Relaxed crystal structures

PbAl2Sb2O7 (R32), relaxed in r2SCAN:
{"group": "R32", "cell": {"a": 5.39, "c": 23.319}, "sites": [["Pb", "3a", 0, 0, 0], ["Al", "6c", 0, 0, 0.4262], ["Sb", "6c", 0, 0, 0.2213], ["O", "3b", 0, 0, 0.5], ["O", "18f", -0.0004, 0.6092, 0.0674]]}

K2Al2Sb2O7 (P-3m1), relaxed in r2SCAN:
{"group": "P-3m1", "cell": {"a": 5.653, "c": 8.046}, "sites": [["K", "2d", "1/3", "2/3", 0.5912], ["Al", "2c", 0, 0, 0.213], ["Sb", "2d", "1/3", "2/3", 0.1557], ["O", "1a", 0, 0, 0], ["O", "6i", 0.1686, 0.8314, 0.2914]]}

AlSbO2F4 (P21/c), relaxed in r2SCAN:
{"group": "P2_1/c", "cell": {"a": 7.404, "b": 4.885, "c": 5.169, "beta": 93.26}, "sites": [["Sb", "2a", 0, 0, 0], ["Al", "2b", 0.5, 0, 0], ["O", "4e", 0.9333, 0.1743, 0.6783], ["F", "4e", 0.2659, 0.1161, 0.9892], ["F", "4e", 0.5475, 0.2704, 0.7726]]}

AlSbF6 (R-3), relaxed in r2SCAN:
{"group": "R-3", "cell": {"a": 5.178, "c": 13.99}, "sites": [["Al", "3a", 0, 0, 0], ["Sb", "3b", 0, 0, 0.5], ["F", "18f", 0.0171, 0.2933, 0.075]]}

AlSbOF4 (Cc), relaxed in r2SCAN:
{"group": "Ia", "cell": {"a": 15.69, "b": 5.113, "c": 5.027, "beta": 90.37}, "sites": [["Al", "4a", 0, 0, 0], ["Sb", "4a", 0.25, 1.0179, 0.0199], ["O", "4a", 0.2501, 0.3764, 0.1485], ["F", "4a", 0.1126, 0.0631, -0.0039], ["F", "4a", 0.8874, 0.9371, 1.0037], ["F", "4a", 0.9849, 0.2735, 0.2261], ["F", "4a", 0.0151, 0.7263, 0.7742]]}

AlSbOF4 (P21), relaxed in r2SCAN:
{"group": "P2_1", "cell": {"a": 7.664, "b": 4.848, "c": 5.171, "beta": 93.54}, "sites": [["Sb", "2a", -0.0026, 0, 0.2389], ["Al", "2a", 0.5003, -0.0352, 0.2483], ["O", "2a", 0.9604, 0.1262, 0.8816], ["F", "2a", 0.2758, 0.0723, 0.23], ["F", "2a", 0.7247, 0.8596, 0.2545], ["F", "2a", 0.5506, 0.2385, 0.0255], ["F", "2a", 0.4509, 0.6948, 0.477]]}

AlSbOF6 (C2/m), relaxed in r2SCAN:
{"group": "C2/m", "cell": {"a": 7.142, "b": 6.989, "c": 10.032, "beta": 110.67}, "sites": [["Al", "4e", 0.25, 0.25, 0], ["Sb", "4i", 0.9202, 0, 0.3457], ["O", "4h", 0, 0.1864, 0.5], ["F", "8j", 0.8397, 0.1999, 0.1904], ["F", "4i", 0.1561, 0, 0.304], ["F", "4i", 0.6445, 0, 0.3104], ["F", "4i", 0.296, 0, 0.0366], ["F", "4g", 0, 0.221, 0]]}

Cs2Al2Sb2O7 (P-3m1), relaxed in r2SCAN:
{"group": "P-3m1", "cell": {"a": 5.725, "c": 8.959}, "sites": [["Cs", "2d", "1/3", "2/3", 0.5975], ["Al", "2c", 0, 0, 0.1907], ["Sb", "2d", "1/3", "2/3", 0.1453], ["O", "1a", 0, 0, 0], ["O", "6i", 0.1671, 0.8329, 0.2629]]}
